Relaxed structures from a DFT study of the reaction Mg(C5H5)2(g) + H* → MgC5H5* + C5H6(g) (exchange with a surface group; the molecule's C atom bonds to the surface group's H atom, and the rest of the molecule stays on the surface) at a surface Ga atom on H-covered Al0.25Ga0.75N(0001)

They can include metastable forms and reference structures, such as a clean host or a free molecule. Learned potentials proposed many of the starting structures, and made any amorphous part.

A slab (Al12B3F9Ga36H18N48), relaxed in r2SCAN+rVV10 with the first 45 atoms held:
126
Lattice="10.9418 0 0 -5.4709 9.4759 0 0 0 30" pbc="T T F"
F 3.07 1.156 6
F 8.406 2.08 6
F -0.534 3.081 6
F -2.401 4.314 6
F 2.935 5.239 6
F 4.937 6.24 6
F 3.07 7.473 6
F -2.536 8.398 6
F -0.534 9.398 6
B 3.647 0 6.457
B -1.824 3.159 6.457
B 3.647 6.317 6.457
H 9.118 0 6.987
H 0.912 1.579 6.987
H 6.383 1.579 6.987
H 3.647 3.159 6.987
H 0.912 4.738 6.987
H 6.383 4.738 6.987
H -1.824 6.317 6.987
H -4.559 7.897 6.987
H 0.912 7.897 6.987
N 3.647 0 7.997
N 9.118 0 7.997
N 0.912 1.579 7.997
N 6.383 1.579 7.997
N -1.824 3.159 7.997
N 3.647 3.159 7.997
N 0.912 4.738 7.997
N 6.383 4.738 7.997
N -1.824 6.317 7.997
N 3.647 6.317 7.997
N -4.559 7.897 7.997
N 0.912 7.897 7.997
Ga 1.824 0 8.622
Ga 7.295 0 8.622
Ga -0.912 1.579 8.622
Al 4.559 1.579 8.622
Ga 1.824 3.159 8.622
Ga 7.294 3.159 8.622
Ga -0.912 4.738 8.622
Al 4.559 4.738 8.622
Al -3.647 6.317 8.622
Ga 1.824 6.317 8.622
Ga -0.912 7.897 8.622
Ga 4.559 7.897 8.622
N 4.61 1.579 10.514
N 1.824 3.148 10.55
N 4.558 4.741 10.499
N 7.266 6.354 10.501
N 7.322 0.036 10.563
N 10.01 1.536 10.569
N 7.265 3.126 10.573
N -0.919 4.735 10.56
N 1.823 6.322 10.558
N -0.899 7.892 10.561
N 4.577 7.939 10.587
N -3.667 9.438 10.568
Ga 3.651 0.007 11.186
Ga 0.904 1.564 11.2
Al 6.389 1.568 11.183
Ga 9.109 3.143 11.199
Ga 3.662 3.154 11.188
Ga 0.91 4.737 11.208
Ga 6.379 4.744 11.187
Ga -1.84 6.321 11.193
Ga 3.657 6.324 11.198
Ga 0.927 7.912 11.208
Al 6.376 7.896 11.179
Al 3.643 9.473 11.189
N 3.654 0.004 13.142
N 6.406 1.531 13.072
N 0.916 1.59 13.129
N 3.672 3.19 13.122
N 6.335 4.742 13.123
N 0.934 4.773 13.136
N -1.839 6.319 13.122
N 0.963 7.897 13.145
N 6.378 7.888 13.063
N 3.601 9.472 13.074
N -1.826 3.164 13.154
N 3.626 6.275 13.174
Al 1.805 6.321 13.739
Ga 4.563 7.919 13.735
Al 7.299 -0.001 13.765
Ga 10.032 1.545 13.756
Ga 4.59 1.606 13.756
Ga 7.251 3.149 13.751
Ga 1.837 3.167 13.811
Al 4.564 4.72 13.75
Ga -0.895 4.765 13.771
Ga 7.277 6.318 13.809
Ga -0.884 7.874 13.757
Ga -3.675 9.465 13.76
N 4.564 4.727 15.645
N 1.769 6.319 15.641
N 1.845 9.446 15.63
N 10.022 1.527 15.711
N 4.579 1.605 15.708
N 1.806 3.191 15.719
N 7.269 3.154 15.705
N -0.869 4.753 15.732
N -3.646 6.324 15.713
N -0.862 7.878 15.715
N 4.551 7.947 15.698
N -3.668 9.475 15.715
Ga -1.818 3.154 15.999
Ga 3.629 6.326 15.954
Ga -1.814 9.473 16
Al 0.949 7.918 16.348
Al 0.935 4.744 16.385
Al 3.604 9.472 16.372
Ga 6.414 1.528 16.458
Ga 0.918 1.607 16.477
Ga 3.626 3.174 16.464
Ga 6.379 4.758 16.458
Ga -1.839 6.322 16.485
Ga 6.381 7.88 16.481
H 0.969 7.921 17.932
H 9.073 0.011 17.956
H 6.408 1.538 18
H 0.916 1.574 18.02
H 3.692 3.182 18.006
H 6.334 4.728 18.002
H 0.969 4.775 17.97
H -1.842 6.331 18.028
H 6.358 7.895 18.024

A slab (Al12B3C10F9Ga36H28MgN48), relaxed in r2SCAN+rVV10 with the first 45 atoms held:
147
Lattice="10.9418 0 0 -5.4709 9.4759 0 0 0 30" pbc="T T F"
F 3.07 1.156 6
F 8.406 2.08 6
F -0.534 3.081 6
F -2.401 4.314 6
F 2.935 5.239 6
F 4.937 6.24 6
F 3.07 7.473 6
F -2.536 8.398 6
F -0.534 9.398 6
B 3.647 0 6.457
B -1.824 3.159 6.457
B 3.647 6.317 6.457
H 9.118 0 6.987
H 0.912 1.579 6.987
H 6.383 1.579 6.987
H 3.647 3.159 6.987
H 0.912 4.738 6.987
H 6.383 4.738 6.987
H -1.824 6.317 6.987
H -4.559 7.897 6.987
H 0.912 7.897 6.987
N 3.647 0 7.997
N 9.118 0 7.997
N 0.912 1.579 7.997
N 6.383 1.579 7.997
N -1.824 3.159 7.997
N 3.647 3.159 7.997
N 0.912 4.738 7.997
N 6.383 4.738 7.997
N -1.824 6.317 7.997
N 3.647 6.317 7.997
N -4.559 7.897 7.997
N 0.912 7.897 7.997
Ga 1.824 0 8.622
Ga 7.295 0 8.622
Ga -0.912 1.579 8.622
Al 4.559 1.579 8.622
Ga 1.824 3.159 8.622
Ga 7.294 3.159 8.622
Ga -0.912 4.738 8.622
Al 4.559 4.738 8.622
Al -3.647 6.317 8.622
Ga 1.824 6.317 8.622
Ga -0.912 7.897 8.622
Ga 4.559 7.897 8.622
N 4.606 1.583 10.516
N 1.828 3.151 10.549
N 4.556 4.741 10.497
N 7.26 6.356 10.504
N 7.324 0.033 10.565
N 10.012 1.53 10.57
N 7.259 3.127 10.57
N -0.916 4.735 10.561
N 1.827 6.322 10.555
N -0.894 7.894 10.562
N 4.578 7.938 10.581
N -3.669 9.435 10.57
Ga 3.648 0.008 11.179
Ga 0.911 1.568 11.197
Al 6.387 1.565 11.176
Ga 9.106 3.139 11.181
Ga 3.664 3.163 11.201
Ga 0.921 4.741 11.209
Ga 6.369 4.745 11.193
Ga -1.845 6.324 11.179
Ga 3.662 6.325 11.206
Ga 0.934 7.905 11.212
Al 6.365 7.896 11.191
Al 3.647 9.462 11.196
N 3.65 0.003 13.134
N 6.402 1.525 13.062
N 0.93 1.598 13.127
N 3.674 3.204 13.142
N 9.108 3.155 13.131
N 6.322 4.744 13.131
N 0.946 4.779 13.139
N -1.845 6.324 13.108
N 6.357 7.89 13.081
N 3.607 9.454 13.083
N 3.634 6.276 13.158
N 0.972 7.885 13.156
Al 7.303 0 13.746
Ga 10.04 1.537 13.721
Ga 4.586 1.607 13.744
Ga 7.242 3.147 13.728
Ga -0.898 4.758 13.71
Ga -0.884 7.878 13.727
Ga 1.838 3.176 13.823
Al 4.548 4.753 13.808
Al 1.853 6.313 13.775
Ga 7.269 6.32 13.794
Ga 4.539 7.882 13.818
Ga -3.678 9.463 13.756
N 1.839 9.444 15.621
N 1.806 0.009 15.713
N 10.04 1.533 15.667
N 4.577 1.594 15.689
N 7.265 3.135 15.685
N -0.894 4.737 15.654
N 4.558 4.753 15.685
N -3.643 6.325 15.708
N 1.792 6.31 15.659
N -0.862 7.88 15.698
N 1.797 3.217 15.756
N 4.528 7.933 15.767
Ga 9.116 3.137 15.949
Ga -1.816 9.474 16.017
Al 0.96 7.896 16.214
Al 9.081 0.025 16.343
Al 0.884 4.779 16.314
Ga 6.404 1.526 16.44
Ga 3.653 3.181 16.441
Ga 6.375 4.742 16.427
Ga -1.833 6.3 16.386
Ga 0.913 1.611 16.465
Ga 3.62 6.314 16.459
Ga 6.371 7.889 16.464
H 0.981 7.868 17.846
H 8.98 0.313 17.899
H 0.575 4.988 17.897
H -1.639 6.251 17.937
H 6.37 1.522 17.983
H 0.885 1.575 18.015
H 3.727 3.054 17.985
H 6.474 4.694 17.98
H -4.456 7.895 18.009
H 4.682 5.607 18.505
C 3.738 6.17 18.532
H -2.103 9.365 18.804
H 4.542 8.229 19.029
H 2.456 4.393 19.098
Mg 0.103 6.999 19.215
C 2.708 5.426 19.27
C 3.841 7.448 19.262
C -1.605 8.755 19.552
H -2.983 7.018 19.762
H 5.633 0.524 20.107
C -2.094 7.539 20.083
C 2.22 6.21 20.283
C 2.932 7.476 20.269
C -0.439 9.118 20.274
H 2.777 8.293 20.958
H 1.559 5.865 21.071
C -1.224 7.135 21.123
C -0.209 8.127 21.249
H -1.359 6.275 21.763
H 0.585 8.128 21.979

A slab (Al12B3C10F9Ga36H28MgN48), relaxed in r2SCAN+rVV10 with the first 45 atoms held:
147
Lattice="10.9418 0 0 -5.4709 9.4759 0 0 0 30" pbc="T T F"
F 3.07 1.156 6
F 8.406 2.08 6
F -0.534 3.081 6
F -2.401 4.314 6
F 2.935 5.239 6
F 4.937 6.24 6
F 3.07 7.473 6
F -2.536 8.398 6
F -0.534 9.398 6
B 3.647 0 6.457
B -1.824 3.159 6.457
B 3.647 6.317 6.457
H 9.118 0 6.987
H 0.912 1.579 6.987
H 6.383 1.579 6.987
H 3.647 3.159 6.987
H 0.912 4.738 6.987
H 6.383 4.738 6.987
H -1.824 6.317 6.987
H -4.559 7.897 6.987
H 0.912 7.897 6.987
N 3.647 0 7.997
N 9.118 0 7.997
N 0.912 1.579 7.997
N 6.383 1.579 7.997
N -1.824 3.159 7.997
N 3.647 3.159 7.997
N 0.912 4.738 7.997
N 6.383 4.738 7.997
N -1.824 6.317 7.997
N 3.647 6.317 7.997
N -4.559 7.897 7.997
N 0.912 7.897 7.997
Ga 1.824 0 8.622
Ga 7.295 0 8.622
Ga -0.912 1.579 8.622
Al 4.559 1.579 8.622
Ga 1.824 3.159 8.622
Ga 7.294 3.159 8.622
Ga -0.912 4.738 8.622
Al 4.559 4.738 8.622
Al -3.647 6.317 8.622
Ga 1.824 6.317 8.622
Ga -0.912 7.897 8.622
Ga 4.559 7.897 8.622
N 4.607 1.582 10.517
N 1.826 3.152 10.55
N 4.555 4.741 10.496
N 7.261 6.355 10.504
N 7.324 0.032 10.565
N 10.012 1.531 10.571
N 7.261 3.126 10.57
N -0.915 4.735 10.562
N 1.827 6.322 10.556
N -0.894 7.893 10.562
N 4.576 7.939 10.58
N -3.668 9.437 10.57
Ga 3.65 0.005 11.181
Ga 0.91 1.57 11.197
Al 6.389 1.564 11.175
Ga 9.107 3.141 11.185
Ga 3.662 3.163 11.199
Ga 0.92 4.742 11.212
Ga 6.369 4.743 11.188
Ga -1.843 6.323 11.182
Ga 3.661 6.326 11.204
Ga 0.933 7.904 11.214
Al 6.365 7.897 11.186
Al 3.646 9.463 11.196
N 6.406 1.523 13.061
N 0.927 1.601 13.128
N 3.67 3.203 13.139
N 9.111 3.159 13.137
N 6.321 4.739 13.124
N 0.946 4.782 13.144
N -1.841 6.322 13.112
N 6.357 7.892 13.072
N -1.818 9.475 13.139
N 3.605 9.456 13.085
N 3.634 6.278 13.156
N 0.972 7.884 13.158
Ga 10.037 1.538 13.725
Ga 4.589 1.61 13.734
Ga 7.243 3.146 13.727
Ga -0.895 4.761 13.728
Ga -0.879 7.871 13.74
Ga -3.682 9.464 13.747
Ga 1.836 3.178 13.826
Al 4.548 4.752 13.8
Al 1.854 6.316 13.778
Ga 7.266 6.319 13.78
Ga 4.541 7.883 13.812
Al 1.831 9.472 13.751
N 1.836 9.438 15.628
N 1.805 0.013 15.703
N 10.036 1.533 15.673
N 4.58 1.596 15.678
N 7.267 3.13 15.684
N -0.886 4.742 15.68
N 4.555 4.75 15.674
N 1.797 6.314 15.664
N 7.285 6.322 15.682
N -0.86 7.876 15.721
N 1.794 3.221 15.763
N 4.533 7.936 15.759
Ga 3.655 0 15.979
Ga 9.118 3.141 15.957
Al 0.963 7.891 16.249
Al 9.081 0.02 16.34
Al 0.895 4.79 16.327
Ga 6.402 1.523 16.44
Ga 3.655 3.179 16.43
Ga 6.375 4.742 16.412
Ga -1.861 6.3 16.414
Ga 3.631 6.317 16.443
Ga 0.912 1.61 16.463
Ga 6.377 7.885 16.45
H 8.979 0.274 17.903
H 0.666 5.045 17.939
H -1.816 6.236 17.948
H 1.029 7.835 17.892
H 6.354 1.499 17.985
H 0.881 1.577 18.014
H 3.742 3.032 17.97
H 6.467 4.686 17.964
H -4.419 7.891 17.993
H 4.793 5.658 18.418
C 3.826 6.184 18.502
H 4.608 8.254 18.988
H 2.679 4.332 19.142
H -1.965 8.485 19.135
C 2.93 5.362 19.337
C 3.983 7.429 19.278
Mg 0.582 6.791 19.413
C -1.361 8.037 19.914
H -2.272 6.01 20.122
C -1.526 6.726 20.431
C 3.248 7.361 20.417
H 5.524 0.192 20.465
C 2.607 6.059 20.471
C -0.316 8.666 20.63
H 3.177 8.125 21.176
H 2.069 5.658 21.319
C -0.581 6.551 21.472
C 0.16 7.751 21.594
H -0.476 5.668 22.087
H 0.959 7.931 22.298

A slab (Al12B3C10F9Ga36H28MgN48), relaxed in r2SCAN+rVV10 with the first 45 atoms held:
147
Lattice="10.9418 0 0 -5.4709 9.4759 0 0 0 30" pbc="T T F"
F 3.07 1.156 6
F 8.406 2.08 6
F -0.534 3.081 6
F -2.401 4.314 6
F 2.935 5.239 6
F 4.937 6.24 6
F 3.07 7.473 6
F -2.536 8.398 6
F -0.534 9.398 6
B 3.647 0 6.457
B -1.824 3.159 6.457
B 3.647 6.317 6.457
H 9.118 0 6.987
H 0.912 1.579 6.987
H 6.383 1.579 6.987
H 3.647 3.159 6.987
H 0.912 4.738 6.987
H 6.383 4.738 6.987
H -1.824 6.317 6.987
H -4.559 7.897 6.987
H 0.912 7.897 6.987
N 3.647 0 7.997
N 9.118 0 7.997
N 0.912 1.579 7.997
N 6.383 1.579 7.997
N -1.824 3.159 7.997
N 3.647 3.159 7.997
N 0.912 4.738 7.997
N 6.383 4.738 7.997
N -1.824 6.317 7.997
N 3.647 6.317 7.997
N -4.559 7.897 7.997
N 0.912 7.897 7.997
Ga 1.824 0 8.622
Ga 7.295 0 8.622
Ga -0.912 1.579 8.622
Al 4.559 1.579 8.622
Ga 1.824 3.159 8.622
Ga 7.294 3.159 8.622
Ga -0.912 4.738 8.622
Al 4.559 4.738 8.622
Al -3.647 6.317 8.622
Ga 1.824 6.317 8.622
Ga -0.912 7.897 8.622
Ga 4.559 7.897 8.622
N 4.612 1.577 10.51
N 4.558 4.739 10.498
N 7.271 6.356 10.501
N 7.316 0.035 10.566
N 10.011 1.537 10.569
N 1.824 3.144 10.554
N 7.264 3.12 10.573
N -0.922 4.739 10.561
N 1.818 6.325 10.558
N -0.899 7.895 10.56
N 4.578 7.942 10.588
N -3.662 9.437 10.564
Ga 3.653 0.008 11.195
Al 9.107 0.001 11.182
Ga 0.906 1.551 11.204
Al 6.381 1.567 11.196
Ga 3.669 3.144 11.185
Ga 9.109 3.145 11.193
Ga 0.908 4.737 11.198
Ga 6.387 4.744 11.175
Ga -1.835 6.331 11.206
Ga 3.653 6.324 11.184
Al -4.559 7.899 11.179
Ga 0.917 7.914 11.22
N 3.657 0.011 13.137
N 9.06 0.006 13.065
N 6.392 1.531 13.09
N 0.918 1.564 13.138
N -1.825 3.169 13.149
N 3.684 3.178 13.119
N 6.348 4.741 13.107
N 0.929 4.771 13.129
N -1.828 6.336 13.139
N -4.553 7.894 13.062
N 3.618 6.276 13.158
N 0.949 7.897 13.162
Ga 10.024 1.55 13.74
Ga 7.255 3.146 13.748
Ga 1.842 3.157 13.749
Al 4.574 4.722 13.707
Al 1.798 6.322 13.723
Ga 4.563 7.927 13.694
Ga 4.572 1.579 13.825
Ga -0.902 4.768 13.765
Ga 7.281 6.318 13.795
Ga -0.906 7.916 13.829
Ga -3.631 9.449 13.808
Al 1.818 9.475 13.764
N 4.592 4.75 15.588
N 1.771 6.292 15.647
N 4.53 7.957 15.64
N 1.836 9.439 15.635
N 10.008 1.528 15.708
N 1.808 3.171 15.661
N 7.285 3.16 15.703
N -0.854 4.75 15.74
N -3.64 6.321 15.702
N 4.562 1.609 15.767
N -0.874 7.921 15.76
N -3.639 9.445 15.751
Ga 3.644 6.33 15.907
Ga -1.814 3.16 16.066
Ga 0.925 1.569 16.319
Al 0.948 4.708 16.29
Al 0.935 7.907 16.332
Al 3.596 9.458 16.345
Ga 6.411 1.541 16.441
Ga 3.644 3.215 16.387
Ga 6.386 4.763 16.432
Ga 6.35 7.869 16.443
Ga 3.654 0.022 16.506
Ga -1.829 6.352 16.451
H 0.917 1.574 17.909
H 3.526 3.574 17.893
H 1.075 4.5 17.923
H 1.026 7.823 17.926
H 3.63 9.426 17.932
H 6.533 1.547 17.988
H 6.308 4.701 17.98
H -1.856 6.277 17.995
H 6.103 7.746 17.959
C 3.792 0.043 18.599
H 8.63 3.556 18.596
H -0.705 9.01 18.602
H 4.588 2.101 19.052
H -3.027 7.786 19.141
C 3.815 1.37 19.215
Mg 0.851 2.972 19.151
C -1.529 3.416 19.338
C -2.771 8.82 19.293
H -0.842 5.505 19.718
H 9.307 1.226 19.757
C -1.239 2.197 20.013
C -0.825 4.461 19.99
C 2.778 1.473 20.11
C 2.087 0.199 20.154
H 2.655 2.285 20.824
H -4.234 9.438 20.778
C -0.087 3.893 21.049
C -0.353 2.49 21.068
H 0.037 1.783 21.785
H 0.521 4.436 21.759

A slab (Al12B3C5F9Ga36H22MgN48), relaxed in r2SCAN+rVV10 with the first 45 atoms held:
136
Lattice="10.9418 0 0 -5.4709 9.4759 0 0 0 30" pbc="T T F"
F 3.07 1.156 6
F 8.406 2.08 6
F -0.534 3.081 6
F -2.401 4.314 6
F 2.935 5.239 6
F 4.937 6.24 6
F 3.07 7.473 6
F -2.536 8.398 6
F -0.534 9.398 6
B 3.647 0 6.457
B -1.824 3.159 6.457
B 3.647 6.317 6.457
H 9.118 0 6.987
H 0.912 1.579 6.987
H 6.383 1.579 6.987
H 3.647 3.159 6.987
H 0.912 4.738 6.987
H 6.383 4.738 6.987
H -1.824 6.317 6.987
H -4.559 7.897 6.987
H 0.912 7.897 6.987
N 3.647 0 7.997
N 9.118 0 7.997
N 0.912 1.579 7.997
N 6.383 1.579 7.997
N -1.824 3.159 7.997
N 3.647 3.159 7.997
N 0.912 4.738 7.997
N 6.383 4.738 7.997
N -1.824 6.317 7.997
N 3.647 6.317 7.997
N -4.559 7.897 7.997
N 0.912 7.897 7.997
Ga 1.824 0 8.622
Ga 7.295 0 8.622
Ga -0.912 1.579 8.622
Al 4.559 1.579 8.622
Ga 1.824 3.159 8.622
Ga 7.294 3.159 8.622
Ga -0.912 4.738 8.622
Al 4.559 4.738 8.622
Al -3.647 6.317 8.622
Ga 1.824 6.317 8.622
Ga -0.912 7.897 8.622
Ga 4.559 7.897 8.622
N 4.615 1.58 10.515
N 4.563 4.737 10.498
N 7.266 6.348 10.502
N 7.322 0.042 10.563
N 10.007 1.537 10.565
N 1.82 3.147 10.554
N 7.266 3.127 10.57
N -0.922 4.734 10.557
N 1.823 6.321 10.559
N -0.903 7.892 10.562
N 4.577 7.941 10.588
N -3.666 9.441 10.569
Ga 3.653 0.012 11.185
Al 9.113 0.003 11.192
Ga 0.892 1.562 11.204
Al 6.394 1.577 11.196
Ga 9.107 3.144 11.203
Ga 3.663 3.152 11.18
Ga 0.9 4.737 11.21
Ga 6.384 4.734 11.201
Ga -1.84 6.315 11.199
Ga 3.662 6.318 11.187
Ga 0.926 7.919 11.195
Al 6.381 7.892 11.168
N 6.389 7.883 13.048
N 3.659 0.014 13.145
N 9.07 0.004 13.078
N 6.416 1.548 13.089
N 0.892 1.582 13.138
N -1.825 3.165 13.144
N 3.672 3.186 13.112
N 6.343 4.725 13.141
N 0.92 4.778 13.141
N -1.837 6.31 13.13
N 0.96 7.908 13.128
N 3.635 6.264 13.162
Al 1.812 6.334 13.691
Ga -0.885 7.873 13.741
Ga 4.57 7.918 13.698
Ga -3.673 9.461 13.734
Al 7.295 0.006 13.757
Ga 4.601 1.622 13.769
Ga 9.996 1.573 13.804
Ga 1.837 3.162 13.767
Ga 7.296 3.151 13.825
Ga -0.923 4.736 13.814
Al 4.568 4.702 13.757
Ga 7.275 6.311 13.8
N 1.787 6.351 15.589
N 4.571 7.929 15.646
N 1.836 9.442 15.626
N 4.585 1.627 15.729
N 1.773 3.187 15.673
N 4.557 4.7 15.66
N -3.651 6.323 15.708
N -0.864 7.891 15.698
N -3.66 9.466 15.702
N 9.976 1.524 15.753
N 7.326 3.159 15.762
N -0.877 4.754 15.763
Ga 3.648 6.315 15.919
Ga 3.67 0.017 15.987
Al 0.943 4.781 16.186
Ga 0.881 1.586 16.31
Al 0.943 7.922 16.321
Al 3.602 9.421 16.33
Ga 6.43 1.548 16.447
Ga 6.38 4.741 16.443
Ga -1.789 3.16 16.478
Ga -1.84 6.336 16.45
Ga 6.376 7.869 16.456
Ga 3.621 3.164 16.629
H 1.254 4.861 17.789
H 0.928 1.625 17.92
H 0.929 7.823 17.913
H 3.575 9.149 17.891
H 6.417 1.493 17.999
H 6.308 4.778 17.998
H -1.889 6.431 17.998
H 6.344 7.935 18.003
Mg 1.785 3.239 18.547
C -1.764 3.295 18.62
H 8.211 3.815 18.601
H 8.528 1.198 19.143
H -0.543 5.129 19.082
C -0.69 4.071 19.233
C 9.221 2.004 19.313
C -0.013 3.271 20.138
C -0.664 1.977 20.172
H -0.364 1.14 20.786
H 0.707 3.634 20.87
